Relaxed crystal structures

Ba2CeTaO6 (C2/m), relaxed in r2SCAN:
{"group": "C2/m", "cell": {"a": 10.5, "b": 6.071, "c": 6.132, "beta": 125.26}, "sites": [["Ba", "4i", 0.2485, 0, 0.7435], ["Ce", "2a", 0, 0, 0], ["Ta", "2d", 0, 0.5, 0.5], ["O", "4i", 0.2717, 0, 0.2067], ["O", "8j", 0.0352, 0.2682, 0.3082]]}

Ce(CO3)F (P-62m), relaxed in r2SCAN:
{"group": "P-62m", "cell": {"a": 7.19, "c": 4.894}, "sites": [["Ce", "3f", 0.3272, 0, 0], ["F", "1a", 0, 0, 0], ["F", "2c", "1/3", "2/3", 0], ["C", "3g", 0.6013, 0, 0.5], ["O", "3g", 0.4214, 0, 0.5], ["O", "6i", 0.6857, 0, 0.2701]]}

KCeO2 (R-3m), relaxed in r2SCAN:
{"group": "R-3m", "cell": {"a": 3.652, "c": 18.626}, "sites": [["Ce", "3a", 0, 0, 0], ["K", "3b", 0, 0, 0.5], ["O", "6c", 0, 0, 0.2694]]}

CePt2O6 (P-31m), relaxed in r2SCAN:
{"group": "P-31m", "cell": {"a": 5.257, "c": 4.785}, "sites": [["Ce", "1a", 0, 0, 0], ["Pt", "2d", "1/3", "2/3", 0.5], ["O", "6k", 0.3523, 0, 0.2784]]}

Li2CeO3 (C2/m), relaxed in r2SCAN:
{"group": "C2/m", "cell": {"a": 5.644, "b": 10.28, "c": 5.158, "beta": 107.48}, "sites": [["Ce", "4g", 0, 0.1657, 0], ["Li", "2b", 0, 0.5, 0], ["Li", "2c", 0, 0, 0.5], ["Li", "4h", 0, 0.6262, 0.5], ["O", "4i", 0.2319, 0, 0.252], ["O", "8j", 0.2328, 0.3334, 0.2325]]}

Na2CeO3 (Cmmm), no spin, relaxed in r2SCAN:
{"group": "Cmmm", "cell": {"a": 4.626, "b": 10.762, "c": 3.567}, "sites": [["Ce", "2a", 0, 0, 0], ["O", "2b", 0.5, 0, 0], ["O", "4j", 0, 0.1294, 0.5], ["Na", "4j", 0, 0.3442, 0.5]]}

Na3TlCeO5 (C2/m), relaxed in r2SCAN:
{"group": "C2/m", "cell": {"a": 5.817, "b": 17.09, "c": 5.854, "beta": 108.8}, "sites": [["Na", "2a", 0, 0, 0], ["Tl", "4g", 0, 0.1968, 0], ["Ce", "4g", 0, 0.3986, 0], ["Na", "2d", 0, 0.5, 0.5], ["Na", "4h", 0, 0.0977, 0.5], ["Na", "4h", 0, 0.2953, 0.5], ["O", "4i", 0.7107, 0, 0.2172], ["O", "8j", 0.2578, 0.1054, 0.2271], ["O", "8j", 0.2443, 0.2992, 0.2275]]}

Na3TlCeO5 (P-1), no spin, relaxed in r2SCAN:
{"group": "P-1", "cell": {"a": 5.823, "b": 9.024, "c": 6.787, "alpha": 55.26, "beta": 106.24, "gamma": 108.84}, "sites": [["Na", "1a", 0, 0, 0], ["Tl", "2i", 0.1981, 0.3937, 0.0025], ["Ce", "2i", 0.3993, 0.7974, -0.0003], ["Na", "1b", 0, 0, 0.5], ["Na", "2i", 0.185, 0.3904, 0.5062], ["Na", "2i", 0.3897, 0.7955, 0.4982], ["O", "2i", 0.6661, 0.9138, 0.2142], ["O", "2i", 0.3174, 0.1193, 0.2279], ["O", "2i", 0.1058, 0.6976, 0.2251], ["O", "2i", 0.4964, 0.5058, 0.2283], ["O", "2i", 0.9003, 0.3091, 0.2314]]}

Na3CeBiO5 (C2/m), relaxed in r2SCAN:
{"group": "C2/m", "cell": {"a": 5.995, "b": 17.659, "c": 5.878, "beta": 109.91}, "sites": [["Na", "2a", 0, 0, 0], ["Bi", "4g", 0, 0.19, 0], ["Ce", "4g", 0, 0.4012, 0], ["Na", "2d", 0, 0.5, 0.5], ["Na", "4h", 0, 0.0934, 0.5], ["Na", "4h", 0, 0.2964, 0.5], ["O", "4i", 0.7065, 0, 0.219], ["O", "8j", 0.2465, 0.105, 0.2188], ["O", "8j", 0.2452, 0.3145, 0.2344]]}

NaCeIO6 (P312), relaxed in r2SCAN:
{"group": "P312", "cell": {"a": 5.64, "c": 4.96}, "sites": [["Na", "1a", 0, 0, 0], ["Ce", "1d", "1/3", "2/3", 0.5], ["I", "1f", "2/3", "1/3", 0.5], ["O", "6l", 0.3961, 0.0498, 0.2877]]}

KCeIO6 (P312), no spin, relaxed in r2SCAN:
{"group": "P312", "cell": {"a": 5.693, "c": 5.637}, "sites": [["K", "1a", 0, 0, 0], ["Ce", "1d", "1/3", "2/3", 0.5], ["I", "1f", "2/3", "1/3", 0.5], ["O", "6l", 0.4052, 0.0498, 0.311]]}

Na2CeHgO4 (P2/c), no spin, relaxed in r2SCAN:
{"group": "P2/c", "cell": {"a": 5.632, "b": 7.492, "c": 5.704, "beta": 102.63}, "sites": [["Ce", "2e", 0, 0.1356, 0.25], ["Hg", "2e", 0, 0.6316, 0.25], ["Na", "2f", 0.5, 0.4241, 0.25], ["Na", "2f", 0.5, 0.8716, 0.25], ["O", "4g", 0.2237, 0.9247, 0.5018], ["O", "4g", 0.2316, 0.3559, 0.509]]}
